Relaxed structures from a DFT study of the Si vacancy at the Frank partial of interstitial type in Si (Fd-3m)

They can include metastable forms and reference structures, such as a clean host or a free molecule. Learned potentials proposed many of the starting structures, and made any amorphous part.

The defect in the dipole's cell (Si623, charge -1, net moment 1 μB), relaxed in r2SCAN:
623
Lattice="20.0514 -20.3168 -0.0005 20.2121 20.3168 -0.0013 0 0 15.3992" pbc="T T T"
Si 25.355 -12.38 0.021
Si 18.631 -9.776 0.016
Si 14.105 -9.168 0.002
Si 20.884 -9.019 0.038
Si 14.133 -6.773 0.041
Si 32.33 -3.709 0.037
Si 25.564 6.775 0.03
Si 18.801 9.027 0.042
Si 21.053 9.768 0.017
Si 14.337 12.418 0.032
Si 16.61 12.996 0.016
Si 25.381 -10.032 0.057
Si 27.669 -9.488 0.101
Si 27.685 -7.096 0.115
Si 20.919 -6.664 0.076
Si 29.956 -6.496 0.123
Si 23.201 -5.969 0.096
Si 16.366 -5.899 0.065
Si 23.252 -3.592 0.133
Si 16.385 -3.517 0.116
Si 11.805 -2.81 0.119
Si 18.663 -2.737 0.125
Si 21.039 2.75 0.122
Si 27.896 2.83 0.092
Si 23.317 3.526 0.107
Si 16.451 3.61 0.137
Si 23.331 5.906 0.059
Si 16.494 5.987 0.099
Si 9.773 6.569 0.131
Si 18.774 6.674 0.076
Si 12.038 7.154 0.118
Si 12.037 9.539 0.101
Si 14.322 10.072 0.062
Si 30.007 -4.079 0.169
Si 25.541 -2.874 0.159
Si 18.716 -0.364 0.188
Si 20.992 0.378 0.184
Si 14.165 2.901 0.166
Si 9.753 4.171 0.177
Si 25.533 -0.455 0.259
Si 14.177 0.479 0.278
Si 11.917 -0.292 0.426
Si 27.796 0.336 0.373
Si 31.92 1.428 1.161
Si 8.299 -1.34 1.478
Si 6.012 -1.138 1.606
Si 19.695 -19.155 1.744
Si 5.939 1.124 1.66
Si 37.738 1.944 1.738
Si 3.826 1.954 1.745
Si 22.091 18.345 1.74
Si 17.546 -16.032 1.835
Si 6.398 -4.775 1.841
Si 8.514 -3.638 1.839
Si 35.792 -1.839 1.816
Si 31.281 3.624 1.782
Si 33.313 4.827 1.828
Si 22.138 16.003 1.841
Si 19.945 19.154 1.773
Si 24.109 -16.063 1.872
Si 19.737 -15.217 1.856
Si 13.078 -13.178 1.875
Si 26.437 -13.246 1.944
Si 19.736 -12.886 1.895
Si 15.255 -12.229 1.889
Si 21.975 -12.146 1.919
Si 15.267 -9.872 1.925
Si 10.805 -9.58 1.885
Si 17.493 -9.021 1.945
Si 10.866 -7.202 1.885
Si 33.341 -4.713 1.915
Si 35.601 -4.16 1.91
Si 6.355 4.743 1.899
Si 28.835 7.193 1.868
Si 22.201 9.028 1.944
Si 28.896 9.571 1.881
Si 24.432 9.88 1.919
Si 17.708 12.165 1.928
Si 24.444 12.239 1.887
Si 19.947 12.882 1.9
Si 26.629 13.213 1.863
Si 19.943 15.212 1.859
Si 28.741 -10.426 2.028
Si 22.007 -9.809 1.958
Si 24.287 -9.17 1.983
Si 31.007 -7.469 2.035
Si 24.323 -6.803 2.016
Si 17.518 -6.657 1.986
Si 26.609 -6.168 2.04
Si 12.978 -6.027 1.968
Si 19.779 -5.883 2.004
Si 12.974 -3.592 2.034
Si 19.817 -3.518 2.045
Si 15.231 -2.731 2.047
Si 33.845 -0.596 2.011
Si 24.474 2.743 2.038
Si 19.884 3.532 2.043
Si 26.732 3.601 2.015
Si 19.917 5.896 2.004
Si 26.719 6.032 1.957
Si 13.105 6.216 2.046
Si 22.18 6.666 1.981
Si 15.386 6.836 2.021
Si 8.69 7.508 2.039
Si 15.409 9.201 1.988
Si 17.685 9.828 1.963
Si 10.955 10.464 2.028
Si 13.257 13.276 1.955
Si 26.667 -3.753 2.072
Si 28.954 -3.071 2.11
Si 22.106 -2.787 2.06
Si 22.138 -0.411 2.115
Si 17.573 0.426 2.12
Si 17.596 2.803 2.064
Si 10.789 3.161 2.137
Si 13.068 3.807 2.082
Si 15.307 -0.336 2.176
Si 24.408 0.349 2.162
Si 28.954 -0.601 2.32
Si 10.874 0.722 2.428
Si 31.089 0.213 3.1
Si 8.821 -0.065 3.34
Si 34.602 1.527 3.357
Si 5.034 -1.931 3.553
Si 7.142 1.597 3.58
Si 34.465 3.935 3.631
Si 20.718 -18.348 3.678
Si 16.389 -15.345 3.749
Si 32.569 -1.535 3.706
Si 2.877 -1.162 3.66
Si 36.921 -1.173 3.714
Si 36.829 1.129 3.694
Si 2.813 1.152 3.665
Si 30.01 4.111 3.738
Si 18.987 18.321 3.717
Si 20.818 -16.006 3.777
Si 23.037 -15.265 3.799
Si 16.384 -12.991 3.799
Si 23.07 -12.949 3.84
Si 18.603 -12.145 3.823
Si 11.947 -10.237 3.815
Si 14.105 -9.165 3.85
Si 9.715 -6.545 3.799
Si 5.192 -4.221 3.757
Si 9.738 -4.155 3.788
Si 32.28 -3.833 3.818
Si 7.438 3.883 3.821
Si 29.992 6.513 3.767
Si 32.103 7.716 3.792
Si 25.588 9.168 3.846
Si 27.747 10.234 3.806
Si 21.059 12.11 3.83
Si 27.8 12.6 3.792
Si 23.275 12.914 3.809
Si 16.617 12.981 3.846
Si 23.235 15.236 3.772
Si 16.646 15.3 3.809
Si 18.879 15.99 3.792
Si 25.351 -12.386 3.869
Si 25.374 -10.04 3.905
Si 18.626 -9.791 3.863
Si 27.66 -9.503 3.948
Si 20.88 -9.026 3.885
Si 14.133 -6.771 3.89
Si 20.918 -6.669 3.923
Si 23.201 -5.972 3.943
Si 16.366 -5.898 3.913
Si 27.919 2.822 3.941
Si 23.33 5.907 3.908
Si 16.494 5.987 3.949
Si 18.773 6.675 3.926
Si 25.564 6.776 3.879
Si 18.8 9.027 3.89
Si 12.037 9.538 3.949
Si 21.052 9.769 3.866
Si 14.322 10.069 3.912
Si 14.34 12.414 3.88
Si 27.667 -7.116 3.962
Si 29.931 -6.522 3.971
Si 29.961 -4.113 4.007
Si 23.254 -3.594 3.979
Si 16.385 -3.516 3.965
Si 25.547 -2.883 4.003
Si 11.804 -2.809 3.969
Si 18.663 -2.737 3.973
Si 18.716 -0.364 4.036
Si 20.993 0.378 4.03
Si 21.039 2.75 3.97
Si 14.164 2.901 4.016
Si 23.317 3.527 3.954
Si 16.451 3.61 3.987
Si 9.752 4.17 4.026
Si 9.772 6.569 3.979
Si 12.037 7.154 3.967
Si 25.581 -0.466 4.092
Si 14.174 0.479 4.129
Si 27.862 0.318 4.208
Si 11.912 -0.291 4.278
Si 31.488 1.362 5.214
Si 8.297 -1.337 5.33
Si 33.765 1.125 5.447
Si 6.01 -1.138 5.457
Si 5.935 1.124 5.507
Si 19.737 -19.153 5.615
Si 35.856 -1.951 5.62
Si 3.822 1.953 5.592
Si 37.801 1.973 5.628
Si 33.338 4.687 5.602
Si 22.103 18.345 5.606
Si 19.958 19.153 5.639
Si 24.107 -16.064 5.722
Si 17.539 -16.007 5.681
Si 19.736 -15.211 5.703
Si 19.739 -12.881 5.745
Si 15.25 -12.255 5.723
Si 10.801 -9.575 5.734
Si 10.864 -7.199 5.735
Si 6.398 -4.774 5.691
Si 35.64 -4.248 5.748
Si 8.514 -3.636 5.69
Si 33.741 -1.123 5.661
Si 31.202 3.629 5.667
Si 6.353 4.74 5.75
Si 33.304 7.039 5.668
Si 28.841 7.184 5.706
Si 28.896 9.565 5.723
Si 24.443 12.239 5.737
Si 26.629 13.214 5.712
Si 19.95 15.203 5.723
Si 22.142 16.002 5.695
Si 26.434 -13.249 5.793
Si 21.976 -12.149 5.768
Si 15.264 -9.89 5.764
Si 22.003 -9.813 5.808
Si 24.28 -9.181 5.831
Si 17.49 -9.028 5.79
Si 17.516 -6.662 5.831
Si 12.977 -6.027 5.817
Si 33.341 -4.713 5.757
Si 26.721 6.032 5.804
Si 22.18 6.666 5.83
Si 22.201 9.029 5.794
Si 15.409 9.2 5.839
Si 17.685 9.829 5.812
Si 24.432 9.88 5.769
Si 17.708 12.166 5.775
Si 19.95 12.875 5.757
Si 13.253 13.275 5.802
Si 28.738 -10.432 5.877
Si 31.002 -7.477 5.883
Si 24.308 -6.817 5.865
Si 26.59 -6.195 5.891
Si 19.779 -5.885 5.851
Si 26.635 -3.789 5.922
Si 12.973 -3.591 5.883
Si 19.818 -3.519 5.891
Si 22.108 -2.788 5.906
Si 15.231 -2.731 5.897
Si 24.478 2.743 5.88
Si 17.596 2.804 5.914
Si 19.884 3.532 5.891
Si 26.736 3.601 5.856
Si 13.066 3.807 5.932
Si 19.916 5.897 5.853
Si 13.104 6.216 5.896
Si 15.385 6.835 5.871
Si 8.687 7.504 5.889
Si 10.952 10.458 5.877
Si 28.914 -3.136 5.97
Si 22.149 -0.411 5.952
Si 15.308 -0.335 6.024
Si 24.426 0.348 5.991
Si 17.574 0.427 5.969
Si 10.786 3.161 5.987
Si 28.834 -0.697 6.231
Si 10.866 0.722 6.281
Si 30.897 0.086 7.079
Si 8.809 -0.061 7.195
Si 5.043 -1.933 7.41
Si 7.12 1.596 7.44
Si 34.688 1.94 7.405
Si 20.749 -18.347 7.547
Si 32.52 -1.59 7.549
Si 2.89 -1.162 7.521
Si 36.847 -1.156 7.549
Si 2.837 1.152 7.527
Si 36.825 1.155 7.547
Si 20.815 -16.005 7.628
Si 23.033 -15.267 7.65
Si 16.455 -15.231 7.613
Si 11.959 -10.264 7.641
Si 9.714 -6.545 7.65
Si 5.195 -4.224 7.609
Si 9.737 -4.154 7.639
Si 29.959 4.151 7.606
Si 34.503 4.225 7.576
Si 29.984 6.536 7.625
Si 32.126 7.676 7.603
Si 27.8 12.598 7.639
Si 23.238 15.236 7.624
Si 18.871 16.005 7.642
Si 18.934 18.347 7.563
Si 23.067 -12.953 7.691
Si 16.417 -12.91 7.653
Si 25.347 -12.393 7.719
Si 18.631 -12.103 7.674
Si 18.64 -9.762 7.714
Si 14.108 -9.174 7.691
Si 20.89 -9.013 7.736
Si 14.134 -6.777 7.735
Si 32.248 -3.88 7.685
Si 7.433 3.88 7.673
Si 25.564 6.776 7.727
Si 18.8 9.028 7.74
Si 25.588 9.168 7.695
Si 21.053 9.767 7.719
Si 27.749 10.232 7.651
Si 21.061 12.106 7.685
Si 14.337 12.411 7.73
Si 23.276 12.913 7.661
Si 16.619 12.959 7.705
Si 16.654 15.27 7.673
Si 25.366 -10.049 7.755
Si 27.651 -9.518 7.799
Si 27.65 -7.137 7.814
Si 20.92 -6.661 7.774
Si 29.914 -6.553 7.824
Si 23.199 -5.971 7.794
Si 16.367 -5.901 7.761
Si 23.248 -3.595 7.83
Si 16.387 -3.518 7.812
Si 11.804 -2.81 7.819
Si 18.665 -2.738 7.821
Si 21.04 2.75 7.817
Si 27.892 2.817 7.795
Si 23.318 3.526 7.8
Si 16.451 3.612 7.837
Si 23.331 5.906 7.756
Si 16.493 5.99 7.8
Si 9.769 6.566 7.83
Si 18.773 6.675 7.776
Si 12.034 7.151 7.817
Si 12.034 9.534 7.8
Si 14.319 10.067 7.762
Si 29.934 -4.159 7.864
Si 25.534 -2.887 7.855
Si 18.722 -0.364 7.881
Si 21.001 0.377 7.874
Si 14.164 2.902 7.866
Si 9.748 4.167 7.877
Si 25.527 -0.466 7.957
Si 14.175 0.479 7.976
Si 11.914 -0.292 8.126
Si 27.783 0.306 8.079
Si 31.395 1.356 9.087
Si 8.296 -1.338 9.183
Si 6.009 -1.138 9.316
Si 33.676 1.156 9.292
Si 5.918 1.123 9.379
Si 19.743 -19.149 9.476
Si 17.548 -15.993 9.539
Si 13.065 -13.211 9.549
Si 6.397 -4.777 9.544
Si 8.513 -3.637 9.542
Si 35.836 -1.946 9.473
Si 33.729 -1.1 9.47
Si 3.799 1.95 9.475
Si 37.815 1.983 9.478
Si 31.18 3.642 9.509
Si 33.292 4.782 9.509
Si 22.141 16.004 9.545
Si 22.087 18.346 9.453
Si 19.939 19.156 9.483
Si 24.1 -16.067 9.576
Si 19.743 -15.206 9.559
Si 26.43 -13.251 9.645
Si 19.742 -12.874 9.598
Si 15.249 -12.234 9.58
Si 21.977 -12.147 9.62
Si 15.262 -9.876 9.619
Si 10.813 -9.595 9.572
Si 17.492 -9.021 9.643
Si 10.87 -7.213 9.576
Si 33.332 -4.729 9.614
Si 35.627 -4.245 9.589
Si 6.348 4.739 9.601
Si 28.834 7.201 9.56
Si 22.202 9.028 9.646
Si 28.894 9.575 9.575
Si 24.433 9.881 9.62
Si 17.71 12.158 9.633
Si 24.443 12.24 9.59
Si 19.947 12.882 9.607
Si 26.631 13.21 9.564
Si 19.947 15.213 9.57
Si 28.734 -10.436 9.729
Si 22.002 -9.811 9.659
Si 24.278 -9.183 9.683
Si 30.998 -7.485 9.737
Si 24.304 -6.82 9.717
Si 17.516 -6.657 9.684
Si 26.584 -6.202 9.741
Si 12.98 -6.033 9.664
Si 19.779 -5.883 9.703
Si 12.976 -3.595 9.731
Si 19.816 -3.518 9.744
Si 15.233 -2.733 9.745
Si 24.466 2.743 9.733
Si 19.886 3.533 9.741
Si 26.721 3.601 9.71
Si 19.916 5.899 9.704
Si 26.719 6.034 9.653
Si 13.104 6.217 9.746
Si 22.181 6.665 9.681
Si 15.384 6.84 9.724
Si 8.684 7.5 9.741
Si 15.407 9.207 9.694
Si 17.686 9.824 9.667
Si 10.95 10.452 9.729
Si 13.251 13.265 9.659
Si 26.623 -3.796 9.774
Si 28.899 -3.153 9.82
Si 22.105 -2.788 9.76
Si 22.131 -0.411 9.812
Si 17.577 0.425 9.815
Si 17.598 2.803 9.762
Si 10.789 3.161 9.837
Si 13.068 3.808 9.782
Si 15.31 -0.337 9.871
Si 24.398 0.349 9.857
Si 28.801 -0.717 10.075
Si 10.877 0.722 10.128
Si 30.854 0.073 10.94
Si 8.825 -0.063 11.041
Si 34.651 1.965 11.233
Si 5.026 -1.93 11.261
Si 7.145 1.597 11.282
Si 20.672 -18.351 11.448
Si 32.518 -1.566 11.391
Si 2.869 -1.16 11.373
Si 36.831 -1.138 11.395
Si 2.778 1.154 11.408
Si 36.787 1.174 11.383
Si 34.494 4.247 11.433
Si 18.918 18.358 11.412
Si 20.807 -16.009 11.486
Si 23.029 -15.27 11.504
Si 16.452 -15.225 11.468
Si 23.063 -12.954 11.545
Si 16.416 -12.904 11.505
Si 18.631 -12.101 11.526
Si 11.951 -10.241 11.508
Si 14.106 -9.167 11.549
Si 9.721 -6.554 11.494
Si 5.189 -4.222 11.461
Si 9.742 -4.161 11.485
Si 32.254 -3.859 11.535
Si 7.437 3.884 11.521
Si 29.946 4.165 11.45
Si 29.977 6.55 11.477
Si 32.108 7.711 11.482
Si 25.591 9.168 11.545
Si 27.752 10.231 11.508
Si 21.057 12.112 11.536
Si 27.803 12.596 11.492
Si 23.273 12.916 11.513
Si 23.231 15.239 11.478
Si 16.65 15.281 11.516
Si 18.865 16.015 11.488
Si 25.345 -12.392 11.572
Si 25.367 -10.048 11.607
Si 18.64 -9.76 11.566
Si 20.89 -9.011 11.588
Si 14.133 -6.773 11.589
Si 20.921 -6.659 11.626
Si 23.201 -5.969 11.646
Si 16.366 -5.898 11.613
Si 27.888 2.82 11.64
Si 23.331 5.906 11.607
Si 16.494 5.988 11.649
Si 18.774 6.676 11.629
Si 25.565 6.777 11.578
Si 18.799 9.03 11.596
Si 21.052 9.77 11.57
Si 14.318 10.08 11.62
Si 14.333 12.429 11.595
Si 16.617 12.968 11.555
Si 27.652 -9.514 11.651
Si 27.654 -7.131 11.665
Si 29.918 -6.545 11.675
Si 29.941 -4.149 11.716
Si 23.249 -3.594 11.684
Si 16.386 -3.517 11.664
Si 25.536 -2.883 11.709
Si 11.807 -2.813 11.667
Si 18.663 -2.737 11.673
Si 18.714 -0.364 11.735
Si 20.989 0.378 11.73
Si 21.037 2.75 11.67
Si 14.166 2.901 11.715
Si 23.314 3.527 11.654
Si 16.453 3.61 11.686
Si 9.752 4.17 11.727
Si 9.772 6.569 11.681
Si 12.037 7.153 11.668
Si 12.036 9.538 11.652
Si 25.526 -0.463 11.812
Si 14.179 0.478 11.827
Si 27.788 0.308 11.934
Si 11.919 -0.293 11.975
Si 31.372 1.351 12.898
Si 8.304 -1.342 13.026
Si 33.649 1.205 13.134
Si 6.017 -1.139 13.156
Si 5.944 1.123 13.211
Si 35.822 -1.922 13.322
Si 33.724 -1.051 13.328
Si 3.833 1.954 13.302
Si 31.169 3.637 13.343
Si 22.066 18.355 13.305
Si 19.912 19.166 13.34
Si 19.6 -19.143 13.376
Si 24.109 -16.062 13.424
Si 17.519 -16.013 13.396
Si 19.724 -15.22 13.413
Si 13.064 -13.219 13.409
Si 15.244 -12.24 13.434
Si 10.805 -9.581 13.434
Si 10.867 -7.203 13.434
Si 6.399 -4.776 13.39
Si 35.633 -4.223 13.433
Si 8.518 -3.641 13.387
Si 37.611 1.962 13.414
Si 33.285 4.768 13.37
Si 28.838 7.192 13.423
Si 28.896 9.57 13.434
Si 24.445 12.238 13.437
Si 26.631 13.212 13.412
Si 19.931 15.223 13.424
Si 22.127 16.011 13.397
Si 26.437 -13.246 13.495
Si 19.731 -12.885 13.451
Si 21.97 -12.15 13.472
Si 15.261 -9.879 13.473
Si 22.002 -9.812 13.51
Si 24.28 -9.178 13.534
Si 17.49 -9.022 13.494
Si 17.515 -6.658 13.535
Si 12.979 -6.029 13.518
Si 33.335 -4.661 13.489
Si 6.355 4.744 13.451
Si 26.719 6.034 13.505
Si 22.181 6.665 13.53
Si 22.203 9.027 13.494
Si 15.409 9.202 13.54
Si 17.683 9.836 13.52
Si 24.434 9.879 13.469
Si 17.703 12.176 13.49
Si 19.942 12.89 13.458
Si 13.25 13.314 13.523
Si 28.742 -10.425 13.58
Si 31.008 -7.469 13.588
Si 24.312 -6.813 13.568
Si 26.595 -6.187 13.593
Si 19.778 -5.883 13.554
Si 26.641 -3.778 13.627
Si 12.975 -3.593 13.583
Si 19.816 -3.518 13.595
Si 22.104 -2.787 13.611
Si 15.232 -2.732 13.597
Si 24.468 2.744 13.585
Si 17.597 2.803 13.614
Si 19.885 3.531 13.593
Si 26.725 3.604 13.56
Si 13.069 3.807 13.631
Si 19.917 5.896 13.554
Si 13.105 6.216 13.596
Si 15.386 6.836 13.571
Si 8.69 7.509 13.591
Si 10.957 10.464 13.58
Si 28.924 -3.126 13.674
Si 22.129 -0.41 13.663
Si 15.309 -0.336 13.725
Si 17.575 0.426 13.669
Si 24.395 0.351 13.709
Si 10.789 3.161 13.686
Si 28.842 -0.687 13.941
Si 10.876 0.721 13.977
Si 30.909 0.126 14.806
Si 8.823 -0.067 14.889
Si 5.039 -1.933 15.101
Si 7.145 1.596 15.131
Si 20.731 -18.35 15.241
Si 2.885 -1.162 15.208
Si 2.823 1.151 15.219
Si 20.819 -16.007 15.329
Si 16.413 -15.285 15.326
Si 23.037 -15.262 15.35
Si 9.716 -6.547 15.349
Si 5.193 -4.223 15.306
Si 9.74 -4.156 15.337
Si 36.796 -1.126 15.263
Si 36.46 1.165 15.334
Si 34.148 1.854 15.314
Si 29.977 4.126 15.318
Si 34.435 4.164 15.305
Si 29.985 6.523 15.339
Si 32.109 7.705 15.34
Si 27.801 12.599 15.342
Si 23.234 15.238 15.32
Si 18.849 16.028 15.344
Si 18.893 18.374 15.268
Si 16.389 -12.947 15.359
Si 23.072 -12.946 15.392
Si 18.609 -12.125 15.377
Si 11.949 -10.245 15.361
Si 32.667 -1.369 15.382
Si 7.44 3.883 15.371
Si 25.59 9.167 15.396
Si 27.749 10.234 15.358
Si 21.06 12.109 15.379
Si 23.275 12.915 15.358
Si 16.626 15.321 15.388
